Relaxed crystal structures

Li2HfN2 (R-3m), relaxed in r2SCAN:
{"group": "R-3m", "cell": {"a": 3.214, "c": 17.18}, "sites": [["Hf", "3a", 0, 0, 0], ["N", "6c", 0, 0, 0.2599], ["Li", "6c", 0, 0, 0.1384]]}

Li2HfN2 (P42/nmc), relaxed in r2SCAN:
{"group": "P4_2/nmc", "origin": 1, "cell": {"a": 3.378, "c": 10.034}, "sites": [["Hf", "2a", 0, 0, 0], ["N", "4d", 0, 0.5, 0.1197], ["Li", "4c", 0, 0, 0.2836]]}

Li2ZrN2 (P-3m1), relaxed in r2SCANh:
{"group": "P-3m1", "cell": {"a": 3.274, "c": 5.414}, "sites": [["Zr", "1a", 0, 0, 0], ["Li", "2d", "1/3", "2/3", 0.6153], ["N", "2d", "1/3", "2/3", 0.2227]]}
